Relaxed structures from a DFT study of the gas-phase protolysis Al(C2H5)3 + CH3OH → Al(C2H5)2(CH3O) + C2H6

They can include metastable forms and fragments. Learned potentials proposed many of the starting structures.

A free molecule (1 Al, 5 C, 13 H and 1 O atoms, singlet), relaxed in ωB97X-D3(BJ):
20
pbc="F F F"
Al -0.005 0.067 0.157
C 1.823 0.122 -0.538
H 2.192 1.164 -0.496
H 2.487 -0.436 0.149
C 1.957 -0.429 -1.967
H 2.993 -0.388 -2.343
H 1.631 -1.481 -2.029
H 1.331 0.134 -2.68
C -1.532 -0.612 -0.847
H -1.3 -1.646 -1.167
H -1.596 -0.045 -1.796
C -2.877 -0.569 -0.107
H -3.707 -0.962 -0.718
H -2.844 -1.16 0.823
H -3.142 0.458 0.189
C 0.548 1.171 2.698
H 0.237 2.196 2.97
H 0.524 0.559 3.617
H 1.598 1.219 2.352
O -0.318 0.637 1.73

A free molecule (2 C and 6 H atoms, singlet), relaxed in ωB97X-D3(BJ):
8
pbc="F F F"
C 0.228 0.272 -0.676
H -0.613 0.349 -1.384
H 0.989 -0.379 -1.136
H 0.67 1.277 -0.576
C -0.228 -0.272 0.676
H -0.67 -1.277 0.576
H -0.989 0.379 1.136
H 0.613 -0.349 1.384

The reactants' complex (1 Al, 7 C, 19 H and 1 O atoms, singlet), relaxed in ωB97X-D3(BJ):
28
pbc="F F F"
Al 0.607 -0.131 -0.293
C 2.248 0.408 0.663
H 3.12 0.019 0.103
H 2.372 1.508 0.633
C 2.313 -0.087 2.117
H 3.248 0.193 2.633
H 2.232 -1.186 2.172
H 1.481 0.315 2.721
C 0.139 0.85 -1.95
H 0.87 0.57 -2.732
H 0.281 1.94 -1.819
C -1.28 0.563 -2.466
H -2.056 0.847 -1.729
H -1.528 1.099 -3.399
H -1.425 -0.512 -2.665
C 0.015 -2.027 -0.228
H 0.189 -2.462 -1.23
H 0.659 -2.61 0.456
C -1.457 -2.252 0.158
H -1.778 -3.305 0.074
H -1.653 -1.964 1.208
H -2.148 -1.67 -0.482
C -0.987 2.024 1.038
H -1.606 2.265 1.914
H 0.008 2.47 1.155
H -1.452 2.402 0.116
O -0.786 0.603 0.96
H -1.625 0.13 0.873
